Relaxed surfaces of NiAs2 (Pbca)

Miller indices refer to the conventional cell with roughly a = 5.8 Å, b = 5.8 Å, c = 11.4 Å. A slab's termination, or an adsorbate's site, needn't be the most stable one. Unless it was free, the lattice is the bulk crystal's, which may come from another functional.

A (001) slab with S added as an adsorbate (As32Ni16S), relaxed in RPBE with the first 24 atoms held:
49
Lattice="5.855 5.9345 0 -5.855 5.9345 0 0 0 24.0004" pbc="T T F"
As -0.798 3.124 6.07
As -2.129 6.091 6.07
As 3.726 6.091 6.07
As -0.798 9.058 6.07
Ni -0.041 5.229 6.799
Ni -2.886 8.196 6.799
Ni 2.969 8.196 6.799
Ni -0.041 11.163 6.799
As 0.757 1.464 7.004
As -3.684 4.432 7.004
As 2.171 4.432 7.004
As 0.757 7.399 7.004
As -0.809 4.442 8.811
As -2.118 7.409 8.811
As 3.737 7.409 8.811
As -0.809 10.376 8.811
Ni 0.036 0.683 9.316
Ni -2.964 3.65 9.316
Ni 2.891 3.65 9.316
Ni 0.036 6.618 9.316
As 0.746 2.868 9.96
As -3.674 5.836 9.96
As 2.181 5.836 9.96
As 0.746 8.803 9.96
As -2.189 8.769 11.549
As -2.192 2.828 11.566
As -0.73 5.817 11.552
As 5.141 5.821 11.559
Ni -0.038 3.604 12.145
Ni 2.963 6.549 12.168
Ni -2.896 6.56 12.198
Ni -0.023 9.533 12.204
As 2.108 4.38 12.733
As 0.827 7.36 12.748
As 0.793 1.459 12.805
As -3.712 4.387 12.765
As -0.725 3.969 14.521
As -2.134 6.966 14.549
As 3.691 6.974 14.515
As -0.829 9.884 14.539
Ni -2.911 4.758 14.934
Ni 2.865 4.794 14.866
Ni 0.073 7.749 14.889
Ni 0.058 1.765 15
As -5.039 5.542 15.502
As 0.784 5.644 15.545
As 2.177 2.691 15.554
As 2.18 8.589 15.574
S 0.005 0.76 17.162

A (001) slab with S added as an adsorbate (As32Ni16S), relaxed in RPBE with the first 24 atoms held:
49
Lattice="5.855 5.9345 0 -5.855 5.9345 0 0 0 24.0004" pbc="T T F"
As -0.798 3.124 6.07
As -2.129 6.091 6.07
As 3.726 6.091 6.07
As -0.798 9.058 6.07
Ni -0.041 5.229 6.799
Ni -2.886 8.196 6.799
Ni 2.969 8.196 6.799
Ni -0.041 11.163 6.799
As 0.757 1.464 7.004
As -3.684 4.432 7.004
As 2.171 4.432 7.004
As 0.757 7.399 7.004
As -0.809 4.442 8.811
As -2.118 7.409 8.811
As 3.737 7.409 8.811
As -0.809 10.376 8.811
Ni 0.036 0.683 9.316
Ni -2.964 3.65 9.316
Ni 2.891 3.65 9.316
Ni 0.036 6.618 9.316
As 0.746 2.868 9.96
As -3.674 5.836 9.96
As 2.181 5.836 9.96
As 0.746 8.803 9.96
As -2.206 2.912 11.554
As 5.103 5.82 11.573
As -0.755 5.866 11.553
As -2.2 8.836 11.581
Ni -0.02 9.559 12.106
Ni -0.042 3.692 12.202
Ni -2.919 6.631 12.199
Ni 2.962 6.64 12.191
As 0.787 1.53 12.611
As -3.786 4.451 12.733
As 0.798 7.44 12.692
As 2.128 4.482 12.792
As -2.167 7.474 14.449
As -0.765 4.494 14.527
As 3.682 7.424 14.47
Ni 0.025 2.313 14.678
Ni -2.958 5.297 14.718
Ni 0.014 8.305 14.683
Ni 2.831 5.305 14.86
As -0.865 10.402 15.291
As 2.136 9.103 15.375
As 2.082 3.165 15.453
As -4.988 6.214 15.537
As 0.743 6.183 15.456
S -0.172 11.215 17.347
